Relaxed structures from a DFT study of an O vacancy near the interface of SiO2 on GaN(1-100)

They can include metastable forms and reference structures, such as a clean host or a free molecule. Learned potentials proposed many of the starting structures, and made any amorphous part.

A periodic cell (Ga160H8N160O139Si70, charge +2), relaxed in HSE06:
537
Lattice="12.7344 10.3688 0 -12.7344 10.3688 0 -0.7418 0.9081 25.2844" pbc="T T T"
N -1.816 4.824 0.324
N -1.843 15.113 0.403
Ga -1.82 2.769 0.569
N -1.867 9.93 0.57
N 1.473 10.034 0.612
N -11.271 10.065 0.605
Ga -1.828 13.128 0.577
N 4.573 15.218 0.633
Ga 1.39 18.442 0.615
Ga 1.418 2.819 0.688
N -5.017 4.639 0.677
N 1.412 4.772 0.679
N 4.576 4.856 0.651
Ga -5.026 8.047 0.674
Ga -1.816 8.013 0.688
Ga 7.738 8.044 0.713
Ga 1.428 8.062 0.667
N 10.851 9.944 0.654
Ga 1.408 13.171 0.656
N -5.026 15.005 0.702
N 1.394 15.129 0.658
Ga -1.807 18.362 0.693
Ga -8.194 8.072 0.798
Ga 4.559 8.076 0.827
N -8.11 10.03 0.819
N 4.62 10.029 0.827
Ga -8.137 13.267 0.815
Ga 4.591 13.259 0.799
N -5.034 10.009 0.885
N 7.7 10.014 0.906
Ga -5.003 13.088 0.94
Ga 7.726 13.09 0.935
Ga -0.211 0.277 1.503
Ga -3.404 5.394 1.523
Ga -0.226 5.442 1.471
N -0.217 7.397 1.54
Ga -0.199 10.639 1.485
Ga -0.243 15.82 1.476
N -0.227 2.238 1.56
Ga 2.98 5.491 1.624
N -3.387 7.344 1.573
N -0.226 12.581 1.55
Ga -3.403 15.763 1.561
Ga 2.963 15.862 1.596
N -3.394 17.71 1.64
N -0.187 17.773 1.593
Ga -6.572 5.443 1.651
Ga 6.168 5.448 1.672
N -6.577 7.386 1.675
N 2.934 7.431 1.707
N 6.163 7.389 1.7
Ga -3.387 10.614 1.695
Ga 9.346 10.622 1.726
Ga -9.744 10.668 1.695
Ga 2.995 10.67 1.699
N -9.748 12.619 1.687
N -3.321 12.552 1.708
N 2.974 12.617 1.671
N 9.414 12.579 1.703
N 2.916 17.806 1.671
Ga -6.588 10.653 1.832
Ga 6.147 10.656 1.839
N -6.613 12.591 1.831
N 6.113 12.596 1.827
N -0.231 4.811 3.334
N -0.208 9.985 3.349
N -0.23 15.172 3.342
Ga -0.222 2.843 3.416
N -3.38 4.804 3.386
Ga -0.211 8.025 3.422
Ga -0.222 13.21 3.405
N -3.385 15.16 3.417
N 2.97 15.192 3.43
Ga -0.201 18.399 3.434
N -0.205 20.367 3.372
Ga -3.36 2.847 3.514
Ga 2.971 2.864 3.512
N 2.976 4.82 3.45
Ga -9.792 8.039 3.504
Ga -6.58 8.014 3.519
Ga -3.387 7.993 3.455
Ga 2.952 8.042 3.529
Ga 6.161 8.017 3.54
Ga 9.349 7.997 3.481
N -3.375 9.947 3.489
N -9.766 9.997 3.497
N 2.969 9.998 3.501
N 9.352 9.958 3.521
Ga -3.358 13.207 3.516
Ga 2.964 13.237 3.497
N -6.578 15.183 3.502
N 6.155 15.186 3.484
N -6.582 9.962 3.599
N 6.15 9.967 3.609
Ga -6.581 13.233 3.611
Ga 6.148 13.236 3.606
Ga -1.79 5.435 4.341
Ga 1.356 5.439 4.348
Ga -1.787 15.806 4.348
Ga 1.353 15.811 4.341
N -1.773 2.203 4.401
N 1.356 2.221 4.375
Ga -4.965 5.435 4.382
Ga 4.553 5.452 4.418
N -8.192 7.398 4.418
N -4.966 7.38 4.398
N -1.783 7.385 4.367
N 1.345 7.393 4.399
N 4.546 7.398 4.438
N 7.766 7.381 4.429
Ga -11.378 10.632 4.375
Ga -4.96 10.608 4.442
Ga -1.77 10.608 4.369
Ga 1.354 10.631 4.367
Ga 10.964 10.611 4.385
N -4.952 12.567 4.438
N -1.769 12.562 4.396
N 1.353 12.586 4.366
N 4.535 12.585 4.45
N 7.779 12.576 4.436
Ga -4.964 15.805 4.401
Ga 4.547 15.822 4.4
N -1.776 17.757 4.39
N 1.357 17.763 4.412
Ga -8.191 10.625 4.459
Ga 4.543 10.631 4.465
Ga 7.771 10.614 4.458
N -8.192 12.58 4.457
Ga -1.792 2.837 6.236
Ga 1.365 2.842 6.222
N -4.969 4.794 6.218
N -1.796 4.796 6.186
N 1.365 4.799 6.192
N 4.563 4.8 6.247
Ga -4.974 8.015 6.249
Ga -1.779 8.016 6.226
Ga 1.369 8.024 6.25
N -11.364 9.982 6.211
N -1.782 9.969 6.204
N 1.368 9.979 6.202
N 10.953 9.974 6.221
Ga -1.791 13.206 6.23
Ga 1.363 13.211 6.213
N -4.971 15.16 6.234
N -1.796 15.163 6.194
N 1.365 15.167 6.186
N 4.561 15.171 6.232
Ga -1.777 18.387 6.24
Ga -8.187 8.022 6.266
Ga 4.551 8.024 6.281
Ga 7.76 8.018 6.27
N -8.186 9.973 6.27
N -4.971 9.966 6.259
N 4.548 9.975 6.275
N 7.761 9.971 6.276
Ga -8.178 13.214 6.278
Ga -4.965 13.205 6.269
Ga 4.552 13.217 6.272
Ga 7.768 13.207 6.268
Ga 1.373 18.395 6.253
Ga -3.376 5.423 7.149
Ga -0.217 5.429 7.147
Ga 2.955 5.434 7.147
N -3.368 7.376 7.141
Ga -3.369 10.608 7.147
Ga -0.206 10.609 7.149
N -9.781 12.569 7.146
N -0.214 12.564 7.144
N 2.949 12.568 7.139
Ga -0.215 15.801 7.144
Ga 2.953 15.804 7.136
Ga 6.167 15.798 7.147
N -0.214 2.198 7.152
N -6.581 7.38 7.156
N -0.202 7.382 7.191
N 2.95 7.388 7.199
N 6.152 7.381 7.176
Ga -9.784 10.612 7.164
Ga -6.579 10.608 7.157
Ga 2.948 10.612 7.161
Ga 6.153 10.611 7.168
Ga 9.365 10.61 7.161
N -6.567 12.566 7.161
N -3.374 12.564 7.172
N 6.164 12.569 7.158
N 9.358 12.567 7.176
Ga -6.567 15.798 7.162
Ga -3.375 15.794 7.156
N -3.366 17.747 7.16
N -0.197 17.753 7.202
N 2.955 17.757 7.198
Ga -0.204 20.979 7.161
Ga -0.22 2.834 8.983
N -3.379 4.781 8.989
N -0.218 4.792 8.988
N 2.963 4.792 8.978
Ga -6.588 8.01 9.001
Ga -3.363 8.012 8.977
Ga -0.179 8.014 9.049
Ga 6.145 8.011 9.018
N -9.777 9.968 8.99
N -6.586 9.961 8.976
N -3.379 9.968 8.973
N -0.203 9.963 8.977
N 2.958 9.966 8.986
N 6.147 9.962 8.987
N 9.356 9.971 8.991
Ga -9.769 13.202 8.974
Ga -6.566 13.204 8.994
Ga -3.391 13.2 9.015
Ga -0.222 13.204 8.973
Ga 2.96 13.203 8.966
Ga 6.166 13.204 8.992
Ga 9.344 13.199 9.02
N -6.562 15.157 8.998
N -3.381 15.151 8.995
N -0.218 15.161 8.983
N 2.957 15.161 8.966
N 6.173 15.158 8.985
Ga -3.362 18.383 8.993
N -0.202 20.334 8.991
Ga 2.96 8.02 9.061
Ga -0.177 18.385 9.058
Ga 2.96 18.391 9.058
N -1.798 2.197 9.937
N 1.373 2.175 9.862
Ga -4.964 5.398 9.933
Ga -1.805 5.407 9.948
Ga 1.375 5.449 9.908
Ga 4.566 5.43 9.895
N -4.965 7.351 9.851
N -1.781 7.361 9.937
N 7.768 7.352 9.869
Ga -11.353 10.577 9.941
Ga -8.18 10.586 9.906
Ga -4.993 10.614 9.867
Ga -1.788 10.604 9.893
Ga 1.38 10.577 9.927
Ga 4.551 10.586 9.91
Ga 7.74 10.616 9.88
Ga 10.949 10.606 9.912
N -8.164 12.548 9.872
N 1.367 12.543 9.856
N 4.564 12.548 9.863
N -4.99 12.571 9.947
N -1.798 12.565 9.927
N 7.741 12.573 9.949
Ga -4.965 15.767 9.941
Ga -1.802 15.779 9.944
Ga 1.373 15.82 9.903
Ga 4.561 15.801 9.874
N -8.18 7.383 9.975
N 4.551 7.381 9.989
N -1.778 17.733 9.952
N 1.402 7.395 10.072
N 1.404 17.765 10.079
Ga 1.384 2.863 11.641
Ga -4.954 8.017 11.638
Ga 1.371 13.232 11.634
N 1.371 4.828 11.717
N 4.576 4.787 11.703
Ga 7.774 8.018 11.656
N -8.2 9.944 11.722
N -1.786 9.945 11.703
N 1.388 9.927 11.75
N 4.534 9.944 11.729
N 10.953 9.947 11.727
N -5.006 9.962 11.663
N 7.725 9.965 11.678
Ga -8.173 13.198 11.678
Ga 4.549 13.203 11.665
N 1.362 15.195 11.71
N 4.562 15.16 11.678
Ga -1.792 2.841 11.774
N -4.946 4.765 11.794
N -1.828 4.791 11.803
Ga -8.152 8.009 11.842
Ga -1.777 7.998 11.756
N -11.347 9.926 11.766
Ga -5.019 13.185 11.811
Ga -1.797 13.209 11.761
Ga 7.712 13.192 11.813
N -4.946 15.128 11.801
N -1.824 15.157 11.795
Ga -1.773 18.369 11.773
Ga 4.581 8.008 11.859
Ga 1.417 8.008 12.004
Ga 1.417 18.375 12.015
N -9.778 12.584 12.526
N 2.941 12.584 12.516
N -0.161 2.144 12.61
N -6.475 7.316 12.603
N 6.256 7.307 12.625
N -3.405 7.408 12.644
Ga -3.404 10.567 12.579
Ga 9.328 10.572 12.595
N -3.393 12.5 12.628
N -0.177 12.509 12.612
N 9.338 12.505 12.635
Ga -0.208 5.371 12.735
Ga 2.988 5.4 12.665
Ga -6.594 10.519 12.654
Ga -0.205 10.541 12.666
Ga 6.134 10.533 12.665
Ga -9.767 10.602 12.72
Ga 2.961 10.603 12.714
N -6.633 12.479 12.732
N 6.086 12.495 12.722
Ga -6.577 15.709 12.693
Ga -0.209 15.732 12.736
Ga 6.149 15.727 12.654
Ga 2.985 15.767 12.652
N -3.405 17.771 12.657
Ga -0.2 20.909 12.7
Ga -3.395 5.426 12.817
Ga -3.388 15.791 12.795
N -0.238 7.328 12.886
N -0.239 17.686 12.909
N 3.105 7.356 13.122
N 3.111 17.723 13.108
H -3.361 12.776 13.609
H 9.371 12.781 13.616
O 2.86 14.8 14.149
Si 0.038 2.776 14.233
O -0.166 4.357 14.241
O 2.907 4.433 14.164
Si -6.346 7.948 14.245
Si -3.501 8.168 14.246
O -6.631 9.515 14.178
O 6.099 9.523 14.188
O -0.254 9.631 14.249
O -3.551 9.761 14.18
O 9.184 9.755 14.19
H -9.833 10.261 14.203
H 2.883 10.266 14.197
Si 0.018 13.131 14.234
Si -9.833 13.218 14.167
Si 2.876 13.216 14.157
O -6.661 14.705 14.224
O -0.193 14.71 14.242
O 5.991 14.753 14.184
Si 6.379 7.955 14.261
Si 5.744 13.186 14.328
Si -3.508 18.533 14.257
O -0.236 19.972 14.279
Si -6.953 13.139 14.353
Si -0.578 8.086 14.481
Si -0.583 18.431 14.513
O -3.326 5.007 14.601
O -3.283 15.337 14.578
O 1.502 2.297 14.774
O -8.456 12.706 14.829
O 1.482 12.658 14.776
O 4.254 12.714 14.816
O -7.503 7.055 14.937
Si 3.637 7.466 14.905
O -4.89 7.594 14.882
O 7.838 7.591 14.896
O -2.111 7.736 14.928
Si 3.657 17.827 14.882
O -1.128 1.989 15.03
O 5.217 7.076 14.963
O -2.124 18.094 14.954
O -1.136 12.351 15.074
O 6.638 12.478 15.439
O -6.087 12.362 15.464
O 0.22 7.425 15.711
O -9.022 8.881 15.701
O 3.668 8.899 15.714
O 2.883 16.785 15.843
O 0.175 17.736 15.759
O 2.884 6.419 15.877
Si -3.355 15.014 16.134
Si -3.422 4.715 16.177
O -4.639 14.144 16.498
Si -1.379 2.348 16.579
Si -1.352 12.718 16.62
O 7.904 14.406 16.554
O -2.313 3.634 16.658
O -2.11 14.132 16.71
Si 7.246 12.982 16.837
Si -5.494 12.858 16.869
O 8.199 11.733 17.145
O 0.055 2.692 17.22
O -3.291 5.938 17.235
O -3.408 16.25 17.21
Si 0.107 7.592 17.325
Si -8.865 9.125 17.309
Si 3.872 9.154 17.315
O 0.086 12.971 17.287
O 10.761 11.434 17.359
O -2.079 11.526 17.437
O -4.676 11.581 17.433
Si 0.101 17.831 17.377
Si 2.777 6.406 17.503
Si 2.824 16.731 17.467
O 0.378 9.166 17.601
O -10.041 10.198 17.62
O 2.771 10.288 17.703
O 0.279 19.392 17.732
O 1.229 6.593 17.919
O 1.275 16.868 17.921
O -9.093 7.661 17.982
O 3.605 7.706 18.003
O 5.265 9.612 18.03
O -6.476 13.341 18.044
O -1.27 7.257 18.055
O -7.506 9.642 18.059
O 6.282 13.218 18.096
O -1.244 17.323 18.137
O 3.373 5.099 18.237
Si 9.361 11.36 18.155
O 3.442 15.406 18.152
Si -3.391 11.541 18.377
Si -2.669 6.641 18.537
Si -11.359 9.914 18.514
Si 1.412 9.971 18.523
Si -2.695 16.8 18.519
O 9.137 9.879 18.709
Si 0.403 2.457 18.774
Si 0.461 12.824 18.836
O -3.693 7.795 19.028
O -11.998 11.277 19.044
O 1.622 3.386 19.139
O 1.673 13.768 19.145
O 0.751 11.289 19.166
O -3.349 12.972 19.183
O 9.356 12.47 19.334
Si 3.05 4.002 19.389
O -3.45 10.355 19.443
O -8.594 13.195 19.418
Si 3.118 14.38 19.367
O -3.633 17.778 19.357
Si -7.014 12.963 19.514
O 4.173 13.182 19.483
Si 5.633 9.788 19.622
Si -7.097 9.888 19.634
Si 5.749 12.872 19.568
O -0.852 2.937 19.653
O 1.806 9.004 19.723
O 1.868 19.369 19.723
O -0.783 13.355 19.752
O -2.486 15.566 19.783
O -2.388 5.72 19.864
Si 8.615 8.886 19.854
O 6.006 11.327 19.919
O -6.694 11.434 19.858
O 6.995 8.943 19.989
Si -4.109 8.983 20.017
Si -2.267 13.816 19.976
O -5.732 9.083 20.066
Si -2.17 2.387 20.375
O 4.335 9.426 20.554
O -8.389 9.588 20.584
O -6.325 13.853 20.699
Si 2.896 8.711 20.85
O 6.44 13.738 20.759
O 3.044 15.091 20.804
O 3.039 4.598 20.886
O 3.175 7.146 20.886
Si -9.789 8.803 20.886
O 10.942 11.329 20.99
O 3.354 17.636 20.972
O -4.621 5.374 21.102
Si -3.025 5.118 21.221
O 9.428 9.181 21.229
O -4.689 15.857 21.195
O 5.434 16.118 21.222
O 5.357 5.818 21.255
O -2.685 3.547 21.371
O -3.393 8.738 21.491
O -2.725 13.997 21.515
Si 6.677 15.131 21.531
Si -3.15 15.562 21.471
Si 3.847 16.25 21.549
Si 3.758 5.844 21.569
Si -6.148 15.197 21.562
O -0.675 19.381 21.794
Si -1.999 20.334 21.817
O -0.733 8.707 22.025
O 2.052 9.067 22.18
O -10.663 9.181 22.178
O -2.426 5.799 22.619
Si -2.221 9.039 22.561
O -2.407 16.311 22.678
Si 0.588 19.683 22.809
Si 0.607 9.182 22.877
O -2.24 10.542 23.121
O -12.416 10.898 23.128
O 3.452 16.146 23.126
O 3.404 5.813 23.154
O 0.303 10.762 23.164
O -6.065 15.06 23.172
O 6.741 15.053 23.154
O 10.535 10.472 23.326
O -4.527 11.056 23.804
O 8.211 11.073 23.834
O -10.105 11.307 23.848
O 2.626 11.256 23.834
O -4.495 6.651 23.92
O -7.305 11.112 23.879
O 5.425 11.087 23.892
O -4.487 16.97 23.929
Si -2.909 6.461 24.008
O -2.438 8.087 24.007
O -7.127 6.813 24.096
O 5.6 6.822 24.115
Si -2.889 16.921 24.149
Si -5.856 5.864 24.236
Si -2.995 11.462 24.214
O 0.536 18.818 24.166
O -2.659 2.646 24.346
O 0.564 8.347 24.253
Si 9.739 11.445 24.294
Si 1.091 11.624 24.259
Si -11.639 11.69 24.267
O -2.65 13.017 24.32
O 0.749 13.18 24.349
Si -5.864 16.239 24.265
O 0.78 2.881 24.368
Si 4.014 6.64 24.392
H -5.726 8.749 24.444
Si 4.019 16.993 24.37
O -2.351 18.379 24.392
O -9.262 8.106 24.52
O 3.472 8.123 24.547
H 7.03 8.732 24.484
Si -5.874 11.567 24.534
Si 6.854 11.56 24.548
Si -8.702 11.702 24.503
Si 4.023 11.68 24.5
O 4.053 13.272 24.54
O -8.639 13.294 24.553
O -5.742 13.134 24.655
O 6.932 13.132 24.661
H 0.72 6.031 25.005
H 0.687 16.393 24.985
